Relaxed structures from a DFT study of randomly placed Co atoms on Si sites in CoSi (P213); 6.2 per 100 lattice sites, or 12% of the Si sites, begun with parallel moments

They can include metastable forms, forms that only their symmetry keeps from distorting, and reference structures, such as a clean host or a free molecule. Many lattices were held, and may come from another functional. Learned potentials proposed many of the starting structures, and made any amorphous part.

A periodic cell (108 Co and 84 Si atoms, net moment 28.7 μB), relaxed in PBEsol with the lattice free:
192
Lattice="0.0438 -8.7553 -8.7714 0.021 -8.7869 8.803 -13.1504 0.0486 0.0171" pbc="T T T"
Co -3.731 -8.174 -8.171
Co -12.472 -8.105 -8.109
Co -8.103 -8.077 -8.035
Si -5.861 -8.125 -7.28
Si -1.497 -8.004 -7.31
Co -0.591 -10.297 -7.211
Co -9.382 -10.244 -7.193
Si -10.253 -8.045 -7.224
Co -2.79 -9.32 -5.99
Si -3.617 -7.144 -6.029
Co -11.575 -9.367 -5.895
Co -7.162 -9.354 -5.903
Si -8.041 -7.211 -5.88
Si -3.65 -11.665 -5.8
Si -12.447 -7.244 -5.837
Co -1.483 -11.654 -5.064
Co -10.247 -11.535 -5.066
Si -9.41 -9.421 -5.06
Co -5.874 -7.176 -5.074
Si -9.425 -5.05 -5.06
Co -5.889 -11.49 -4.988
Si -0.729 -9.474 -5.015
Si -4.987 -9.386 -4.978
Co -10.297 -7.178 -4.988
Co -1.516 -7.149 -5.026
Co -3.697 -7.945 -3.856
Co -8.025 -12.406 -3.781
Co -8.13 -8.087 -3.76
Co -8.097 -3.775 -3.771
Co -12.518 -12.481 -3.742
Si -11.573 -10.304 -3.655
Co -2.801 -10.163 -3.718
Co -12.51 -8.118 -3.708
Si -11.606 -5.854 -3.664
Si -7.195 -5.926 -3.679
Si -2.84 -5.835 -3.674
Co -12.424 -3.702 -3.692
Co -3.656 -12.336 -3.593
Si -7.153 -10.133 -3.632
Co -5.022 -5.822 -2.967
Co -10.257 -12.453 -2.85
Si -5.82 -12.463 -2.915
Si -1.483 -12.463 -2.881
Si -10.235 -8.05 -2.853
Si -1.575 -8.092 -2.867
Si -1.455 -3.683 -2.898
Co -0.562 -10.355 -2.779
Co -4.995 -10.307 -2.78
Co -9.342 -10.248 -2.837
Co -5.834 -8.024 -2.787
Co -9.343 -5.925 -2.8
Co -0.588 -5.933 -2.842
Si -5.929 -3.661 -2.848
Si -10.149 -3.635 -2.8
Co -4.972 -14.671 -2.721
Co -11.551 -9.355 -1.571
Co -3.774 -7.278 -1.588
Co -2.757 -4.978 -1.578
Co -8.069 -15.952 -1.464
Si -3.589 -15.97 -1.454
Co -11.606 -13.821 -1.462
Co -7.111 -13.709 -1.526
Co -2.825 -13.707 -1.542
Si -8.083 -11.651 -1.523
Si -12.367 -11.63 -1.454
Si -8.011 -7.286 -1.507
Si -12.441 -7.232 -1.486
Co -7.143 -5.07 -1.508
Co -11.54 -4.984 -1.541
Si -3.671 -2.885 -1.505
Si -12.422 -2.828 -1.506
Co -8.01 -2.788 -1.459
Si -3.642 -11.537 -1.434
Co -7.261 -9.434 -1.447
Co -2.751 -9.415 -1.405
Si -5.034 -9.314 -0.752
Co -1.44 -16.073 -0.677
Si -9.394 -13.859 -0.724
Si -4.952 -5.204 -0.733
Si -0.643 -5.089 -0.694
Si -9.371 -4.996 -0.697
Si -9.309 -0.708 -0.682
Co -10.292 -15.988 -0.552
Co -5.854 -16.001 -0.575
Si -0.743 -13.904 -0.627
Si -4.973 -13.832 -0.589
Co -10.235 -11.655 -0.621
Co -5.908 -11.55 -0.601
Co -1.502 -11.609 -0.578
Si -9.502 -9.473 -0.603
Si -0.553 -9.507 -0.624
Co -1.486 -7.253 -0.645
Co -10.288 -7.155 -0.622
Co -5.805 -3.002 -0.61
Co -10.316 -2.787 -0.591
Co -1.52 -2.828 -0.647
Si -5.143 -0.759 -0.627
Co -5.979 -7.208 -0.497
Co -12.525 -12.592 0.623
Si -2.885 -5.96 0.588
Co -3.709 -3.775 0.639
Co -12.479 -3.707 0.633
Co -7.229 -1.545 0.576
Si -11.585 -14.653 0.741
Si -7.271 -14.673 0.65
Co -2.797 -14.667 0.683
Co -8.133 -12.516 0.673
Co -3.722 -12.435 0.71
Co -11.661 -10.336 0.743
Si -7.245 -10.266 0.723
Si -2.869 -10.254 0.749
Co -8.136 -8.123 0.679
Co -3.73 -8.127 0.717
Co -12.496 -8.039 0.696
Si -7.259 -5.881 0.748
Si -11.604 -5.843 0.709
Co -8.087 -3.781 0.706
Si -11.629 -1.457 0.707
Si -2.86 -1.524 0.686
Si -5.887 -12.439 1.514
Si -10.29 -8.098 1.493
Si -1.508 -8.065 1.522
Co -0.601 -5.953 1.539
Si -10.251 -3.669 1.531
Si -1.454 -3.694 1.476
Co -9.382 -14.688 1.605
Co -5.059 -14.67 1.574
Co -0.524 -14.734 1.633
Si -1.449 -12.495 1.556
Si -10.366 -12.341 1.572
Co -9.343 -10.302 1.625
Co -5.013 -10.3 1.601
Co -0.728 -10.25 1.555
Si -5.864 -8.092 1.58
Co -5.004 -5.957 1.554
Co -9.396 -5.918 1.606
Si -5.824 -3.715 1.601
Co -4.958 -1.582 1.608
Co -2.765 -5.006 2.681
Co -7.183 -13.78 2.836
Co -12.433 -11.558 2.813
Si -8.008 -2.798 2.819
Co -11.524 -13.807 2.91
Co -2.8 -13.732 2.91
Si -8.068 -11.655 2.917
Si -3.687 -11.601 2.925
Co -7.206 -9.392 2.879
Co -2.852 -9.353 2.892
Co -11.564 -9.308 2.893
Si -12.439 -7.201 2.926
Si -8.085 -7.243 2.917
Co -11.599 -4.97 2.852
Co -7.205 -5.022 2.881
Si -12.473 -2.845 2.892
Si -3.702 -7.128 3.039
Si -5.047 -13.787 3.693
Si -0.59 -13.745 3.701
Si -0.622 -9.507 3.699
Si -9.448 -9.421 3.748
Co -1.478 -7.286 3.726
Si -0.743 -5.123 3.732
Si -9.461 -4.978 3.748
Co -10.252 -11.613 3.822
Co -5.932 -11.566 3.785
Co -1.572 -11.569 3.796
Si -5.076 -9.431 3.758
Co -10.314 -7.164 3.799
Co -5.946 -7.219 3.782
Co -4.923 -5.027 3.802
Co -3.716 -12.475 5.047
Co -8.107 -8.114 5.026
Co -2.897 -5.806 4.977
Si -11.633 -10.261 5.056
Si -2.861 -10.25 5.12
Co -12.48 -8.095 5.068
Co -3.769 -8.141 5.095
Si -11.607 -5.792 5.122
Si -7.206 -5.846 5.114
Si -7.268 -10.318 5.163
Co -9.418 -10.248 5.927
Si -1.526 -8.045 5.877
Co -9.394 -5.879 5.886
Co -5 -10.333 6.012
Co -0.599 -10.332 5.965
Si -10.196 -8.033 5.971
Si -5.906 -8.016 5.956
Co -0.599 -5.956 5.967
Co -7.15 -9.338 7.192
Co -11.538 -9.39 7.254
Co -2.808 -9.425 7.251
Si -12.449 -7.272 7.298
Si -0.647 -9.484 8.092

A periodic cell (108 Co and 84 Si atoms, net moment 38.6 μB), relaxed in PBEsol with the lattice free:
192
Lattice="4.3822 -8.7832 4.4011 13.1688 4.3857 -0.0341 -0.0244 4.3563 13.1567" pbc="T T T"
Si 10.255 2.823 0.614
Co 5.064 0.587 0.714
Si 11.654 0.594 1.457
Si 2.869 0.654 1.489
Co 12.531 2.796 1.492
Co 8.107 2.85 1.53
Co 3.773 -1.566 1.569
Si 7.251 0.714 1.563
Si 9.439 -2.836 2.841
Co 1.54 -0.662 2.811
Co 14.727 -0.65 2.784
Co 10.268 -0.599 2.842
Si 13.844 1.468 2.821
Co 10.327 3.74 2.768
Si 5.132 -2.909 2.876
Co 5.953 -0.625 2.888
Si 5.021 1.57 2.905
Si 9.451 1.558 2.859
Si 8.056 -5.106 3.603
Si 12.473 3.684 3.63
Si 3.679 -5.094 3.705
Co 11.64 -2.898 3.659
Co 2.826 -2.848 3.734
Si 3.688 -0.717 3.693
Co 2.786 1.5 3.718
Co 11.621 1.548 3.659
Co 7.225 1.585 3.73
Si 8.079 3.725 3.662
Co 15.966 -2.84 3.778
Si 12.349 -0.697 3.808
Co 7.188 -2.829 3.868
Si 8.087 -0.695 3.855
Co 4.989 -8.185 5.024
Si 10.214 -5.94 4.985
Co 4.987 -3.761 5.048
Co 9.364 -3.802 4.969
Co 13.771 -3.79 4.993
Si 14.653 -1.511 5.034
Co 0.633 0.614 5.018
Co 4.949 0.624 5.005
Co 13.823 0.648 4.964
Co 9.417 0.736 4.969
Si 10.311 2.855 5.041
Si 5.834 -5.913 5.076
Si 1.496 -1.524 5.055
Si 5.886 -1.465 5.135
Co 10.304 -1.498 5.085
Si 5.873 2.837 5.061
Si 11.581 -3.663 5.816
Co 12.496 2.817 5.794
Co 8.093 -5.994 5.868
Si 2.845 -3.711 5.893
Si 16.023 -3.738 5.867
Co 12.598 -1.658 5.944
Co 11.568 0.546 5.865
Co 7.243 0.623 5.929
Si 2.851 0.69 5.894
Co 8.131 2.871 5.875
Si 11.693 5.028 5.925
Co 3.711 -5.976 5.96
Si 7.265 -3.808 5.983
Co 8.085 -1.662 6.006
Co 3.711 -1.582 5.95
Co 3.766 2.792 5.992
Co 5.843 -5.081 7.223
Co 10.365 -5.04 7.154
Co 1.579 -0.652 7.194
Co 14.705 -0.636 7.181
Si 9.388 1.432 7.186
Si 5.15 1.465 7.229
Si 13.72 1.519 7.205
Co 5.977 3.715 7.235
Co 10.271 3.715 7.16
Si 5.033 -7.309 7.277
Si 9.417 -2.969 7.265
Si 5.01 -2.92 7.291
Si 13.849 -2.918 7.272
Co 5.836 -0.725 7.29
Co 10.168 -0.732 7.313
Si 0.659 1.455 7.29
Si 12.401 -0.683 7.978
Co 12.493 3.69 8.033
Si 3.652 -5.104 8.12
Co 8.108 -5.083 8.103
Co 15.983 -2.876 8.138
Co 2.757 -2.848 8.143
Co 11.585 -2.832 8.128
Si 3.659 -0.705 8.11
Si 7.983 -0.663 8.069
Co 11.511 1.47 8.093
Co 2.844 1.58 8.12
Si 3.743 3.748 8.059
Si 8.101 3.68 8.061
Co 11.602 5.981 8.12
Co 7.141 -2.841 8.164
Co 7.215 1.58 8.19
Co 13.778 0.571 9.306
Si 5.94 -5.873 9.445
Co 4.968 -3.776 9.436
Co 9.477 -3.762 9.437
Co 13.79 -3.777 9.406
Si 14.675 -1.54 9.444
Co 5.005 0.641 9.414
Co 9.394 0.631 9.403
Si 10.308 2.887 9.359
Si 14.586 2.859 9.431
Co 9.398 5.006 9.362
Co 13.855 5.068 9.414
Si 10.232 -1.556 9.513
Si 5.843 -1.526 9.479
Si 1.542 2.892 9.45
Si 5.913 2.869 9.486
Co 12.47 2.832 10.24
Si 11.658 5.044 10.204
Si 7.34 -3.732 10.265
Si 11.621 -3.683 10.312
Co 3.714 -1.564 10.331
Co 12.538 -1.574 10.287
Co 16.928 -1.577 10.333
Co 8.051 -1.507 10.279
Si 2.883 0.707 10.275
Si 7.27 0.693 10.293
Si 11.705 0.66 10.25
Si 15.961 0.697 10.281
Co 3.775 2.832 10.332
Co 8.185 2.815 10.32
Si 7.287 5.109 10.348
Co 12.571 7.155 10.299
Co 10.39 3.71 11.516
Co 5.957 -5.033 11.601
Si 5.082 -2.895 11.635
Si 13.85 -2.898 11.633
Co 9.429 -2.849 11.644
Co 14.746 -0.717 11.612
Co 5.927 -0.622 11.592
Co 10.36 -0.619 11.572
Co 13.882 1.518 11.578
Co 1.557 3.731 11.59
Co 14.759 3.773 11.565
Co 9.385 5.855 11.63
Si 13.861 5.869 11.638
Si 5.099 1.521 11.668
Si 9.513 1.527 11.676
Co 6.016 3.693 11.651
Si 8.085 -0.71 12.443
Si 12.524 -0.69 12.404
Co 11.66 1.475 12.438
Si 12.5 3.574 12.449
Si 3.742 3.744 12.446
Si 12.429 8.068 12.38
Co 11.658 -2.869 12.534
Co 7.168 -2.84 12.525
Si 3.705 -0.689 12.46
Si 16.86 -0.672 12.516
Co 16.102 1.534 12.457
Co 2.843 1.575 12.535
Co 7.293 1.575 12.503
Si 8.229 3.7 12.48
Co 11.636 5.851 12.499
Co 7.195 5.869 12.577
Co 9.417 0.569 13.75
Co 9.452 -3.804 13.828
Co 5.099 -3.741 13.789
Si 10.244 -1.595 13.801
Co 4.986 0.63 13.778
Co 13.769 0.575 13.795
Si 14.68 2.741 13.782
Si 1.481 2.841 13.829
Co 10.282 2.824 13.789
Co 13.8 4.947 13.754
Si 14.676 -1.538 13.917
Si 5.923 -1.438 13.858
Si 5.941 2.794 13.912
Co 9.391 5.033 13.901
Co 8.1 -1.548 14.629
Co 12.459 -1.519 14.621
Co 16.018 0.617 14.65
Si 11.597 0.712 14.602
Si 7.313 -3.7 14.707
Co 3.743 -1.543 14.66
Si 2.863 0.649 14.657
Co 7.252 0.694 14.748
Co 12.56 2.801 14.739
Co 8.11 2.929 14.764
Co 10.304 -0.64 15.935
Si 4.945 -2.963 16
Co 5.827 -0.732 16.042
Co 14.654 -0.718 16.029
Si 13.871 1.434 15.985
Co 9.371 -2.908 16.054
Si 12.453 -0.791 16.808
Co 7.09 -2.883 16.932

A periodic cell (108 Co and 84 Si atoms, net moment 32 μB), relaxed in PBEsol with the lattice free:
192
Lattice="0.018 -8.788 -8.7784 -0.0138 -8.7683 8.7589 -13.1724 -4.3859 0.019" pbc="T T T"
Co -12.584 -12.505 -8.137
Si -2.862 -10.282 -8.111
Co -5.004 -10.327 -7.254
Co -10.286 -12.532 -7.215
Co -0.614 -10.331 -7.242
Si -1.556 -8.04 -7.229
Co -7.194 -9.426 -5.963
Co -2.83 -9.437 -6
Co -7.363 -13.788 -5.862
Si -12.442 -11.698 -5.911
Si -3.741 -11.684 -5.902
Si -8.127 -11.634 -5.884
Co -3.772 -7.161 -5.881
Co -11.689 -13.87 -5.847
Si -5.153 -13.841 -5.143
Co -1.522 -11.7 -5.135
Si -9.455 -9.462 -5.067
Si -4.981 -9.464 -5.068
Si -9.515 -13.852 -5.037
Co -10.353 -11.595 -4.975
Co -5.977 -11.583 -5.008
Si -0.765 -9.536 -5.043
Co -5.992 -7.3 -4.98
Co -1.518 -7.248 -5.019
Co -12.55 -16.936 -3.754
Co -12.574 -12.551 -3.751
Co -3.803 -12.588 -3.786
Co -2.875 -10.321 -3.76
Co -12.461 -8.086 -3.752
Si -2.967 -5.905 -3.782
Si -11.68 -14.708 -3.69
Co -7.245 -14.701 -3.713
Si -2.866 -14.677 -3.728
Co -8.194 -12.477 -3.711
Si -11.707 -10.289 -3.714
Si -7.287 -10.284 -3.684
Co -8.145 -8.16 -3.716
Co -3.787 -8.111 -3.665
Si -10.295 -16.875 -2.902
Co -0.65 -14.728 -2.862
Si -10.326 -12.476 -2.87
Si -5.968 -12.535 -2.914
Si -1.565 -12.423 -2.949
Co -9.463 -10.34 -2.866
Si -1.57 -8.188 -2.916
Co -0.673 -6.041 -2.867
Co -1.544 -3.69 -2.901
Co -9.486 -14.702 -2.824
Co -4.981 -14.703 -2.824
Co -5.086 -10.362 -2.818
Co -0.602 -10.361 -2.802
Si -10.247 -8.097 -2.789
Si -5.914 -8.11 -2.84
Co -9.375 -5.941 -2.774
Co -5.049 -5.955 -2.745
Co -11.614 -18.2 -1.564
Co -7.183 -18.133 -1.589
Si -8.069 -15.999 -1.59
Co -11.64 -13.806 -1.556
Co -2.823 -13.782 -1.576
Si -3.692 -11.642 -1.566
Co -11.687 -9.443 -1.607
Si -3.578 -2.842 -1.598
Si -12.481 -16.081 -1.504
Si -3.693 -16.018 -1.512
Co -7.294 -13.741 -1.522
Si -12.52 -11.675 -1.501
Co -7.202 -9.418 -1.528
Co -2.869 -9.43 -1.507
Si -12.513 -7.276 -1.541
Si -3.705 -7.283 -1.479
Co -7.225 -5.083 -1.532
Co -2.91 -5.087 -1.536
Si -8.158 -11.566 -1.449
Si -8.114 -7.279 -1.37
Si -0.735 -5.031 -0.805
Si -9.402 -18.289 -0.746
Si -5.075 -18.213 -0.702
Co -10.331 -16.01 -0.657
Co -5.956 -15.985 -0.667
Si -9.506 -13.85 -0.688
Si -0.687 -13.853 -0.708
Si -5.109 -13.804 -0.71
Co -10.382 -11.639 -0.657
Co -1.557 -11.617 -0.655
Si -5.083 -9.504 -0.656
Si -0.695 -9.472 -0.69
Co -9.471 -9.369 -0.673
Co -5.81 -2.835 -0.656
Co -10.367 -20.354 -0.646
Co -1.565 -15.962 -0.638
Co -5.977 -11.608 -0.603
Co -5.905 -7.287 -0.648
Co -1.555 -7.238 -0.647
Co -10.395 -7.09 -0.614
Si -9.396 -4.976 -0.587
Co -1.525 -2.783 -0.624
Si -5.154 -5.083 -0.545
Si -7.22 -19.118 0.624
Co -12.498 -16.939 0.627
Co -8.11 -16.932 0.589
Co -3.762 -16.904 0.596
Si -7.307 -14.679 0.645
Co -12.514 -12.539 0.641
Co -8.174 -12.549 0.612
Co -3.768 -12.52 0.63
Si -11.637 -10.237 0.616
Co -3.737 -8.178 0.64
Co -12.537 -8.122 0.592
Co -3.69 -3.707 0.597
Si -11.634 -19.1 0.722
Si -11.644 -14.677 0.68
Si -2.927 -14.689 0.745
Si -2.884 -10.322 0.689
Co -8.073 -8.111 0.748
Si -2.844 -5.89 0.659
Si -11.631 -5.775 0.738
Si -7.328 -10.31 0.752
Co -7.17 -5.84 0.751
Co -8.102 -3.676 0.775
Co -5.141 -14.656 1.426
Si -10.288 -8.105 1.439
Co -9.391 -19.055 1.507
Si -10.261 -16.883 1.475
Si -5.834 -16.836 1.54
Co -9.42 -14.74 1.544
Si -1.469 -12.47 1.466
Si -10.245 -12.449 1.542
Co -9.48 -10.285 1.527
Co -0.6 -10.326 1.527
Si -5.881 -8.066 1.513
Si -1.478 -8.089 1.488
Co -0.603 -5.942 1.498
Co -5.908 -3.818 1.533
Si -1.488 -3.711 1.468
Co -0.625 -14.706 1.571
Si -5.941 -12.474 1.618
Co -5.018 -10.363 1.594
Co -9.429 -5.98 1.616
Co -4.89 -6.025 1.58
Co -11.593 -18.186 2.833
Co -7.25 -13.918 2.834
Co -11.59 -13.794 2.828
Co -2.751 -13.729 2.797
Co -8.088 -11.645 2.849
Co -11.62 -9.409 2.803
Co -2.782 -9.434 2.783
Co -2.833 -5.027 2.798
Si -8.108 -16.087 2.868
Si -12.42 -16.04 2.851
Si -12.478 -11.655 2.862
Co -7.136 -9.404 2.871
Si -12.496 -7.289 2.864
Si -3.661 -7.313 2.897
Si -8.041 -7.225 2.93
Si -3.685 -11.668 2.975
Co -1.42 -11.628 3.648
Co -5.023 -13.917 3.663
Si -9.431 -13.807 3.67
Si -9.433 -9.511 3.652
Si -0.701 -9.478 3.706
Co -5.864 -7.258 3.708
Co -10.364 -7.244 3.745
Co -1.536 -7.216 3.723
Si -0.683 -5.085 3.653
Co -10.302 -15.979 3.757
Si -0.685 -13.831 3.754
Co -10.375 -11.606 3.771
Co -5.905 -11.588 3.821
Si -4.964 -9.503 3.756
Co -8.112 -12.59 5.04
Co -12.524 -12.517 5.017
Co -8.168 -8.189 4.995
Si -7.226 -14.683 5.073
Si -11.6 -14.634 5.077
Co -3.825 -12.562 5.088
Si -7.324 -10.363 5.111
Co -2.815 -10.399 5.074
Si -11.684 -10.263 5.063
Co -3.742 -8.104 5.066
Si -1.532 -8.122 5.847
Si -5.936 -8.015 5.846
Si -5.941 -12.476 5.947
Co -9.486 -10.265 5.882
Co -0.562 -10.27 5.922
Si -10.194 -12.439 5.954
Co -5.063 -10.28 5.975
Co -11.598 -13.74 7.202
Co -2.843 -9.356 7.244
Si -12.512 -11.629 7.252
Co -8.107 -11.629 7.288
Si -0.691 -9.427 8.069
